Relaxed structures from a DFT study of Ag on Ru's site at the prismatic ⟨a⟩ edge dislocation in Ru (P63/mmc)

They can include metastable forms and reference structures, such as a clean host or a free molecule. Learned potentials proposed many of the starting structures, and made any amorphous part.

The defect in the perfect supercell (AgRu255), relaxed in PBEsol with the first 38 atoms held:
256
Lattice="21.528 0 0 10.764 18.6438 0 0 0 8.4954" pbc="T T T"
Ru 10.762 1.553 0
Ru 10.762 6.214 0
Ru 9.417 8.544 0
Ru 12.108 8.544 0
Ru 16.144 10.874 0
Ru 26.908 10.874 0
Ru 20.181 13.205 0
Ru 22.872 13.205 0
Ru 21.526 15.535 0
Ru 10.766 3.108 2.124
Ru 10.766 7.769 2.124
Ru 6.729 10.1 2.124
Ru 14.802 10.1 2.124
Ru 18.839 12.43 2.124
Ru 21.53 12.43 2.124
Ru 24.221 12.43 2.124
Ru 20.184 14.761 2.124
Ru 22.875 14.761 2.124
Ru 21.53 17.091 2.124
Ru 10.762 1.553 4.248
Ru 10.762 6.214 4.248
Ru 9.417 8.544 4.248
Ru 12.108 8.544 4.248
Ru 16.144 10.874 4.248
Ru 26.908 10.874 4.248
Ru 20.181 13.205 4.248
Ru 22.872 13.205 4.248
Ru 21.526 15.535 4.248
Ru 10.766 3.108 6.372
Ru 10.766 7.769 6.372
Ru 6.729 10.1 6.372
Ru 14.802 10.1 6.372
Ru 18.839 12.43 6.372
Ru 21.53 12.43 6.372
Ru 24.221 12.43 6.372
Ru 20.184 14.761 6.372
Ru 22.875 14.761 6.372
Ru 21.53 17.091 6.372
Ru 2.728 1.55 0.001
Ru 5.369 1.551 0
Ru 8.077 1.553 0
Ru 13.447 1.553 0.001
Ru 16.155 1.551 0.002
Ru 18.794 1.551 0.002
Ag 21.527 1.553 0.001
Ru 4.036 3.885 0
Ru 6.729 3.882 0.001
Ru 9.415 3.883 0
Ru 12.109 3.883 0.001
Ru 14.796 3.882 0.001
Ru 17.486 3.884 0.002
Ru 20.163 3.916 0.001
Ru 22.889 3.918 0.001
Ru 5.381 6.217 0.001
Ru 8.071 6.213 0
Ru 13.453 6.213 0.001
Ru 16.143 6.216 0.001
Ru 18.841 6.205 0.001
Ru 21.526 6.217 0.001
Ru 24.21 6.205 0
Ru 6.725 8.543 0
Ru 14.799 8.543 0
Ru 17.487 8.548 0
Ru 20.18 8.547 0.001
Ru 22.872 8.547 0.001
Ru 25.566 8.549 0
Ru 8.072 10.875 0.001
Ru 10.762 10.874 0.001
Ru 13.452 10.875 0
Ru 18.835 10.874 0.001
Ru 21.526 10.874 0
Ru 24.216 10.873 0
Ru 9.414 13.203 0.001
Ru 12.11 13.203 0.001
Ru 14.801 13.2 0
Ru 17.489 13.205 0.001
Ru 25.563 13.206 0
Ru 28.251 13.199 0.001
Ru 10.761 15.532 0.001
Ru 13.448 15.545 0.001
Ru 16.146 15.533 0.001
Ru 18.835 15.535 0
Ru 24.217 15.535 0.001
Ru 26.905 15.532 0.001
Ru 29.603 15.546 0.002
Ru 12.127 17.835 0
Ru 30.922 17.832 0.002
Ru 14.802 17.865 0.002
Ru 17.493 17.865 0.001
Ru 20.18 17.866 0
Ru 22.872 17.866 0
Ru 25.558 17.864 0.001
Ru 28.25 17.864 0
Ru 4.046 0.776 2.128
Ru 6.732 0.779 2.123
Ru 9.422 0.777 2.124
Ru 12.11 0.778 2.124
Ru 14.799 0.779 2.123
Ru 17.485 0.777 2.129
Ru 2.692 3.109 2.127
Ru 5.385 3.11 2.126
Ru 8.076 3.108 2.124
Ru 13.456 3.108 2.124
Ru 16.146 3.11 2.127
Ru 18.839 3.108 2.13
Ru 4.04 5.44 2.127
Ru 6.73 5.439 2.124
Ru 9.421 5.439 2.124
Ru 12.111 5.439 2.124
Ru 14.801 5.439 2.125
Ru 17.491 5.44 2.127
Ru 20.181 5.445 2.129
Ru 22.878 5.447 2.128
Ru 5.384 7.77 2.124
Ru 8.076 7.769 2.124
Ru 13.457 7.769 2.124
Ru 16.148 7.77 2.124
Ru 18.836 7.771 2.123
Ru 21.53 7.776 2.124
Ru 24.223 7.771 2.123
Ru 9.421 10.099 2.124
Ru 12.111 10.1 2.124
Ru 17.493 10.1 2.124
Ru 20.184 10.101 2.125
Ru 22.876 10.101 2.125
Ru 25.566 10.101 2.124
Ru 8.075 12.43 2.124
Ru 10.766 12.429 2.124
Ru 13.458 12.43 2.124
Ru 16.148 12.429 2.124
Ru 26.911 12.429 2.124
Ru 9.421 14.758 2.127
Ru 12.111 14.759 2.127
Ru 14.803 14.758 2.123
Ru 17.494 14.759 2.125
Ru 25.565 14.759 2.125
Ru 28.257 14.757 2.123
Ru 10.766 17.092 2.129
Ru 13.46 17.085 2.129
Ru 16.153 17.088 2.124
Ru 18.84 17.091 2.125
Ru 24.219 17.091 2.125
Ru 26.906 17.088 2.125
Ru 29.598 17.085 2.129
Ru 1.364 0.768 2.172
Ru 20.166 0.768 2.172
Ru 21.53 3.128 2.172
Ru 2.703 1.553 4.249
Ru 5.383 1.553 4.248
Ru 8.075 1.553 4.248
Ru 13.449 1.552 4.248
Ru 16.14 1.553 4.249
Ru 18.821 1.552 4.248
Ru 21.526 1.553 4.25
Ru 4.035 3.884 4.248
Ru 6.729 3.884 4.248
Ru 9.417 3.883 4.248
Ru 12.107 3.883 4.248
Ru 14.795 3.884 4.249
Ru 17.489 3.883 4.249
Ru 20.174 3.895 4.249
Ru 22.878 3.896 4.249
Ru 5.382 6.216 4.248
Ru 8.072 6.214 4.248
Ru 13.453 6.214 4.248
Ru 16.141 6.215 4.248
Ru 18.833 6.217 4.249
Ru 21.526 6.221 4.248
Ru 24.219 6.216 4.248
Ru 6.726 8.544 4.248
Ru 14.798 8.544 4.248
Ru 17.488 8.547 4.248
Ru 20.18 8.546 4.249
Ru 22.872 8.546 4.248
Ru 25.565 8.547 4.248
Ru 8.071 10.874 4.248
Ru 10.762 10.874 4.248
Ru 13.453 10.874 4.248
Ru 18.835 10.875 4.248
Ru 21.526 10.875 4.248
Ru 24.217 10.875 4.248
Ru 9.416 13.202 4.248
Ru 12.108 13.202 4.248
Ru 14.8 13.202 4.248
Ru 17.49 13.204 4.248
Ru 25.562 13.204 4.248
Ru 28.251 13.201 4.248
Ru 10.762 15.535 4.249
Ru 13.455 15.532 4.249
Ru 16.146 15.533 4.249
Ru 18.835 15.535 4.248
Ru 24.216 15.535 4.248
Ru 26.906 15.533 4.248
Ru 29.597 15.532 4.249
Ru 12.115 17.855 4.249
Ru 14.804 17.863 4.248
Ru 17.492 17.865 4.248
Ru 20.181 17.866 4.248
Ru 22.871 17.866 4.248
Ru 25.559 17.866 4.248
Ru 28.247 17.862 4.249
Ru 30.936 17.854 4.249
Ru 1.365 0.768 6.325
Ru 20.166 0.768 6.328
Ru 21.53 3.128 6.326
Ru 4.046 0.777 6.369
Ru 6.732 0.779 6.374
Ru 9.421 0.778 6.372
Ru 12.11 0.777 6.372
Ru 14.8 0.779 6.374
Ru 17.486 0.777 6.37
Ru 2.692 3.108 6.37
Ru 5.386 3.11 6.371
Ru 8.076 3.108 6.372
Ru 13.456 3.108 6.373
Ru 16.146 3.109 6.371
Ru 18.839 3.107 6.37
Ru 4.04 5.44 6.371
Ru 6.731 5.44 6.372
Ru 9.421 5.439 6.372
Ru 12.111 5.439 6.372
Ru 14.802 5.439 6.373
Ru 17.491 5.439 6.371
Ru 20.182 5.445 6.37
Ru 22.878 5.447 6.369
Ru 5.384 7.77 6.372
Ru 8.075 7.77 6.372
Ru 13.457 7.769 6.372
Ru 16.148 7.77 6.373
Ru 18.836 7.771 6.374
Ru 21.53 7.775 6.373
Ru 24.223 7.771 6.373
Ru 9.421 10.099 6.372
Ru 12.111 10.1 6.372
Ru 17.493 10.1 6.372
Ru 20.183 10.101 6.372
Ru 22.876 10.101 6.372
Ru 25.567 10.101 6.372
Ru 8.074 12.43 6.373
Ru 10.766 12.43 6.373
Ru 13.457 12.43 6.373
Ru 16.148 12.43 6.372
Ru 26.911 12.429 6.372
Ru 9.421 14.759 6.371
Ru 12.111 14.759 6.37
Ru 14.802 14.758 6.374
Ru 17.494 14.759 6.372
Ru 25.566 14.76 6.372
Ru 28.257 14.758 6.374
Ru 10.765 17.092 6.369
Ru 13.461 17.086 6.37
Ru 16.153 17.088 6.373
Ru 18.84 17.091 6.372
Ru 24.219 17.091 6.372
Ru 26.905 17.087 6.373
Ru 29.598 17.086 6.37
